Relaxed structures from a DFT study of the reaction Ti(NMe2)4 → Ti(NMe2)3* + NMe2* (dissociative adsorption) on bare Si(100), with buckled dimers (p(2×2))

They can include metastable forms and reference structures, such as a clean host or a free molecule. Learned potentials proposed many of the starting structures, and made any amorphous part.

A slab (C8H40N4Si56Ti), relaxed in r2SCAN+rVV10 with the first 32 atoms held:
109
Lattice="10.8715 0 0 0 10.8715 0 0 0 27.5" pbc="T T F"
H 0.814 0.798 6.007
H 6.227 0.815 6
H 1.92 1.904 6.007
H 7.338 1.927 6
H 3.515 3.532 6.007
H 8.969 3.509 6
H 4.622 4.638 6.007
H 10.08 4.62 6
H 6.25 6.233 6.007
H 0.791 6.251 6
H 7.356 7.339 6.007
H 1.903 7.362 6
H 3.533 8.945 6
H 8.951 8.968 6.007
H 4.644 10.056 6
H 10.057 10.074 6.007
Si 0 0 6.928
Si 5.436 0 6.928
Si 2.718 2.718 6.928
Si 8.154 2.718 6.928
Si 0 5.436 6.928
Si 5.436 5.436 6.928
Si 2.718 8.154 6.928
Si 8.154 8.154 6.928
Si 4.077 1.359 8.287
Si 9.513 1.359 8.287
Si 1.359 4.077 8.287
Si 6.795 4.077 8.287
Si 4.077 6.795 8.287
Si 9.513 6.795 8.287
Si 1.359 9.513 8.287
Si 6.795 9.513 8.287
Si 8.127 0.026 9.64
Si 5.479 2.677 9.643
Si 10.838 2.749 9.646
Si 2.71 5.444 9.642
Si 8.178 5.409 9.645
Si 0.019 8.127 9.644
Si 5.408 8.186 9.644
Si 2.739 10.858 9.645
Si 1.354 1.369 10.915
Si 4.1 4.059 10.911
Si 6.781 6.785 10.905
Si 9.489 9.502 10.912
Si 6.812 1.355 11.107
Si 9.499 4.071 11.104
Si 1.362 6.782 11.066
Si 4.088 9.543 11.091
Si 10.814 0.039 12.218
Si 2.717 2.727 12.241
Si 5.47 5.397 12.232
Si 8.092 8.177 12.234
Si 2.726 8.148 12.44
Si 5.443 0.014 12.528
Si 8.153 2.713 12.534
Si 0.02 5.43 12.479
Si 1.415 3.962 13.743
Si 4.182 6.731 13.668
Si 9.407 6.841 13.687
Si 1.315 9.591 13.694
Si 9.594 1.28 13.788
Si 4.124 1.563 13.779
Si 6.661 4.101 13.776
Si 6.892 9.47 13.797
Si 2.03 0.813 14.422
Si 10.083 8.937 14.446
Si 3.319 4.86 14.852
Si 7.601 5.923 14.934
Si 5.935 7.651 14.98
Si 0.416 2.296 15.126
Si 8.553 10.501 15.175
Si 5.029 3.188 15.255
H 1.596 7.131 15.596
H 0.711 5.657 15.997
H 8.212 3.504 16.344
C 1.508 6.329 16.339
H 4.234 10.773 16.418
N 2.784 5.6 16.483
N 8.083 5.586 16.574
Ti 4.08 7.314 16.724
H 9.742 4.26 16.811
C 8.65 4.305 16.944
H 1.805 10.473 16.922
H 5.338 9.548 17.046
H 9.642 6.957 17.07
N 3.289 8.986 17.052
H 7.994 7.585 17.208
H 1.19 8.848 17.219
C 4.344 9.99 17.18
H 1.21 6.749 17.304
C 8.607 6.689 17.349
H 1.775 3.969 17.379
C 2.009 9.528 17.446
H 3.525 3.999 17.643
C 2.634 4.619 17.58
H 5.566 5.094 17.565
H 8.436 4.088 17.999
H 4.309 10.465 18.169
H 8.611 6.437 18.416
N 4.867 6.918 18.385
H 2.48 5.145 18.526
C 5.54 5.64 18.515
H 1.997 9.749 18.522
H 6.58 5.775 18.83
H 5.034 5.011 19.261
H 4.358 8.609 19.514
C 4.91 7.676 19.613
H 5.946 7.91 19.894
H 4.47 7.099 20.439
